Relaxed structures: Pm-3m NiAl(111) on I4/m Ga2Te5(100)

4 cells of NiAl(111) on 1 of Ga2Te5(100), with [1-21] along [001]; the film is strained by −0.8% and −2.0% in the plane and +0.8% along its normal. The learned potential PET-MAD placed the film on the substrate, for up to three pairs of terminations. DFT then relaxed up to 6 Å on each side of the interface, with the rest of the substrate held and the rest of the film rigid, and the same atoms of each slab alone.

The interface (28 Al, 12 Ga, 28 Ni and 30 Te atoms), relaxed in r2SCAN+rVV10:
98
Lattice="6.8613 0 0 0 8.0161 0 0 0 50.4" pbc="T T F"
Te 6.859 6.47 7.676
Te 3.429 1.285 7.757
Ga 1.668 7.83 9.082
Ga 5.191 7.83 9.084
Te 3.432 3.82 9.36
Te 6.86 1.382 10.469
Te 3.429 6.614 10.681
Te 0 5.334 11.631
Te 3.429 2.45 11.772
Te 0 0 13.119
Ga 1.715 4.008 13.119
Ga 5.146 4.008 13.119
Te 3.431 5.493 14.483
Te 0 2.644 14.604
Te 3.431 1.364 15.642
Te 0 6.531 15.764
Ga 1.715 0 17.127
Ga 5.146 0 17.127
Te 3.431 4.008 17.127
Te 0 1.485 18.491
Te 3.431 6.652 18.612
Te 0 5.372 19.65
Te 3.431 2.523 19.772
Te 0 0 21.135
Ga 1.715 4.008 21.135
Ga 5.146 4.008 21.135
Te 3.431 5.493 22.499
Te 0 2.644 22.62
Te 3.431 1.364 23.658
Te 0 6.531 23.78
Ga 1.715 0 25.143
Ga 5.146 0 25.143
Te 3.431 4.008 25.143
Te 3.457 6.676 26.66
Te 0.036 1.027 26.879
Te 0.266 5.444 27.504
Te 3.65 2.509 27.786
Ga 1.107 3.128 28.181
Ga 4.767 4.862 28.395
Te 0.554 3.19 30.85
Te 3.963 5.375 30.881
Te 0.548 7.392 30.935
Ni 5.125 3.387 32.088
Ni 1.604 5.29 32.057
Ni 5.125 7.278 32.138
Ni 1.658 1.325 32.17
Al 6.18 1.335 32.844
Al 2.824 3.305 32.85
Al 6.235 5.319 32.926
Al 2.816 7.355 32.864
Ni 3.935 1.328 33.641
Ni 0.505 7.343 33.66
Ni 0.515 3.329 33.759
Ni 3.927 5.337 33.759
Al 5.066 3.32 34.529
Al 1.644 5.34 34.526
Al 5.066 7.353 34.547
Al 1.647 1.323 34.553
Ni 6.195 1.337 35.364
Ni 2.774 3.341 35.378
Ni 6.194 5.337 35.381
Ni 2.758 7.338 35.38
Al 3.914 1.328 36.185
Al 0.483 3.336 36.212
Al 3.908 5.342 36.214
Al 0.478 7.342 36.188
Ni 1.627 1.325 37.009
Ni 5.05 3.335 37.012
Ni 1.615 5.341 37.012
Ni 5.057 7.343 37.017
Al 6.191 1.331 37.862
Al 2.76 3.335 37.862
Al 6.191 5.339 37.862
Al 2.76 7.343 37.862
Ni 3.898 1.332 38.7
Ni 0.467 3.336 38.7
Ni 3.898 5.34 38.7
Ni 0.467 7.344 38.7
Al 1.605 1.333 39.519
Al 5.035 3.337 39.519
Al 1.605 5.341 39.519
Al 5.035 7.345 39.519
Ni 6.169 1.333 40.327
Ni 2.738 3.337 40.327
Ni 6.169 5.341 40.327
Ni 2.738 7.345 40.327
Al 3.878 1.334 41.25
Al 0.448 3.338 41.25
Al 3.878 5.342 41.25
Al 0.448 7.346 41.25
Ni 1.589 1.335 41.955
Ni 5.019 3.339 41.955
Ni 1.589 5.343 41.955
Ni 5.019 7.347 41.955
Al 6.157 1.334 42.787
Al 2.727 3.338 42.787
Al 6.157 5.342 42.787
Al 2.727 7.346 42.787

The strained slab of Pm-3m NiAl(111) alone (28 Al and 28 Ni atoms), relaxed in r2SCAN+rVV10:
56
Lattice="6.8613 0 0 0 8.0161 0 0 0 24" pbc="T T F"
Ni 1.662 1.329 6.741
Ni 5.092 3.333 6.741
Ni 1.662 5.337 6.741
Ni 5.092 7.341 6.741
Al 6.229 1.329 7.252
Al 2.798 3.333 7.252
Al 6.229 5.338 7.252
Al 2.798 7.341 7.252
Ni 3.943 1.329 8.101
Ni 0.512 3.333 8.101
Ni 3.943 5.338 8.101
Ni 0.512 7.341 8.101
Al 1.647 1.33 9.019
Al 5.077 3.334 9.019
Al 1.647 5.338 9.019
Al 5.077 7.342 9.019
Ni 6.206 1.33 9.8
Ni 2.775 3.334 9.8
Ni 6.206 5.338 9.8
Ni 2.775 7.342 9.8
Al 3.916 1.33 10.641
Al 0.486 3.334 10.641
Al 3.916 5.338 10.641
Al 0.486 7.342 10.641
Ni 1.624 1.33 11.475
Ni 5.054 3.334 11.475
Ni 1.624 5.338 11.475
Ni 5.054 7.342 11.475
Al 6.196 1.33 12.31
Al 2.766 3.334 12.31
Al 6.196 5.338 12.31
Al 2.766 7.342 12.31
Ni 3.903 1.331 13.148
Ni 0.472 3.335 13.148
Ni 3.903 5.339 13.148
Ni 0.472 7.343 13.148
Al 1.61 1.331 13.967
Al 5.04 3.335 13.967
Al 1.61 5.339 13.967
Al 5.04 7.343 13.967
Ni 6.174 1.331 14.776
Ni 2.743 3.335 14.776
Ni 6.174 5.339 14.776
Ni 2.743 7.343 14.776
Al 3.884 1.332 15.699
Al 0.453 3.336 15.699
Al 3.884 5.34 15.699
Al 0.453 7.344 15.699
Ni 1.594 1.333 16.404
Ni 5.024 3.337 16.404
Ni 1.594 5.341 16.404
Ni 5.024 7.345 16.404
Al 6.163 1.333 17.235
Al 2.732 3.337 17.235
Al 6.163 5.341 17.235
Al 2.732 7.345 17.235

The interface (28 Al, 12 Ga, 28 Ni and 30 Te atoms), relaxed in r2SCAN+rVV10:
98
Lattice="6.8613 0 0 0 8.0161 0 0 0 50.4" pbc="T T F"
Te 6.859 6.47 7.616
Te 3.429 1.285 7.697
Ga 1.668 7.83 9.022
Ga 5.191 7.83 9.024
Te 3.432 3.82 9.301
Te 6.86 1.382 10.409
Te 3.429 6.614 10.621
Te 0 5.334 11.571
Te 3.429 2.45 11.712
Te 0 0 13.059
Ga 1.715 4.008 13.059
Ga 5.146 4.008 13.059
Te 3.431 5.493 14.423
Te 0 2.644 14.544
Te 3.431 1.364 15.583
Te 0 6.531 15.704
Ga 1.715 0 17.067
Ga 5.146 0 17.067
Te 3.431 4.008 17.067
Te 0 1.485 18.431
Te 3.431 6.652 18.552
Te 0 5.372 19.591
Te 3.431 2.523 19.712
Te 0 0 21.075
Ga 1.715 4.008 21.075
Ga 5.146 4.008 21.075
Te 3.431 5.493 22.439
Te 0 2.644 22.56
Te 3.431 1.364 23.599
Te 0 6.531 23.72
Ga 1.715 0 25.083
Ga 5.146 0 25.083
Te 3.431 4.008 25.083
Te 6.859 1.385 26.485
Te 3.418 6.637 26.579
Te 6.788 5.43 27.344
Te 3.402 2.431 27.766
Ga 1.815 4.323 28.689
Ga 5.252 3.965 28.762
Te 3.601 5.358 30.535
Te 0.189 3.139 30.62
Te 0.298 7.341 30.651
Al 2.701 7.488 32.237
Al 5.981 1.218 32.253
Al 2.798 3.224 32.269
Al 6.189 5.365 32.259
Ni 0.445 3.354 33.15
Ni 3.87 5.337 33.117
Ni 3.827 1.318 33.19
Ni 0.443 7.347 33.243
Al 5 3.325 33.93
Al 1.548 1.345 33.962
Al 1.589 5.332 33.957
Al 4.977 7.332 33.955
Ni 6.129 1.333 34.694
Ni 2.722 3.334 34.713
Ni 6.14 5.331 34.695
Ni 2.7 7.339 34.705
Al 3.847 1.328 35.633
Al 0.427 3.337 35.608
Al 3.849 5.332 35.608
Al 0.417 7.338 35.636
Ni 5.008 3.336 36.42
Ni 4.977 7.327 36.436
Ni 1.555 1.338 36.461
Ni 1.569 5.335 36.455
Al 6.128 1.327 37.258
Al 2.713 3.336 37.261
Al 6.135 5.334 37.259
Al 2.701 7.341 37.266
Ni 3.846 1.329 38.107
Ni 0.416 3.333 38.107
Ni 3.846 5.337 38.107
Ni 0.416 7.341 38.107
Al 1.551 1.329 38.956
Al 4.981 3.333 38.956
Al 1.551 5.337 38.956
Al 4.981 7.341 38.956
Ni 6.118 1.329 39.758
Ni 2.687 3.333 39.758
Ni 6.118 5.337 39.758
Ni 2.687 7.341 39.758
Al 3.825 1.329 40.561
Al 0.395 3.334 40.561
Al 3.825 5.338 40.561
Al 0.395 7.342 40.561
Ni 1.53 1.331 41.457
Ni 4.96 3.335 41.457
Ni 1.53 5.339 41.457
Ni 4.96 7.343 41.457
Al 6.102 1.331 42.306
Al 2.672 3.335 42.306
Al 6.102 5.339 42.306
Al 2.672 7.343 42.306
Ni 3.806 1.33 42.837
Ni 0.376 3.334 42.837
Ni 3.806 5.338 42.837
Ni 0.376 7.342 42.837

The strained slab of Pm-3m NiAl(111) alone (28 Al and 28 Ni atoms), relaxed in r2SCAN+rVV10:
56
Lattice="6.8613 0 0 0 8.0161 0 0 0 24" pbc="T T F"
Al 6.13 1.333 6.702
Al 2.699 3.337 6.702
Al 6.13 5.341 6.702
Al 2.699 7.345 6.702
Ni 3.837 1.333 7.582
Ni 0.407 3.337 7.582
Ni 3.837 5.341 7.582
Ni 0.407 7.345 7.582
Al 1.546 1.333 8.277
Al 4.977 3.337 8.276
Al 1.546 5.341 8.276
Al 4.977 7.345 8.277
Ni 6.111 1.333 9.165
Ni 2.681 3.337 9.165
Ni 6.112 5.341 9.165
Ni 2.681 7.345 9.165
Al 3.824 1.333 10.017
Al 0.393 3.337 10.017
Al 3.824 5.341 10.017
Al 0.393 7.345 10.017
Ni 1.537 1.333 10.831
Ni 4.968 3.337 10.831
Ni 1.537 5.341 10.831
Ni 4.968 7.345 10.831
Al 6.109 1.333 11.669
Al 2.679 3.337 11.669
Al 6.109 5.341 11.669
Al 2.679 7.345 11.669
Ni 3.821 1.333 12.504
Ni 0.39 3.337 12.504
Ni 3.821 5.341 12.504
Ni 0.39 7.345 12.504
Al 1.525 1.333 13.354
Al 4.956 3.337 13.354
Al 1.525 5.341 13.354
Al 4.956 7.345 13.354
Ni 6.092 1.333 14.156
Ni 2.662 3.337 14.156
Ni 6.092 5.341 14.156
Ni 2.662 7.345 14.156
Al 3.8 1.334 14.959
Al 0.369 3.338 14.959
Al 3.8 5.342 14.959
Al 0.369 7.346 14.959
Ni 1.504 1.335 15.855
Ni 4.935 3.339 15.855
Ni 1.504 5.343 15.855
Ni 4.935 7.347 15.855
Al 6.077 1.335 16.704
Al 2.646 3.339 16.704
Al 6.077 5.343 16.704
Al 2.646 7.347 16.704
Ni 3.781 1.334 17.235
Ni 0.35 3.338 17.235
Ni 3.781 5.343 17.235
Ni 0.35 7.346 17.235
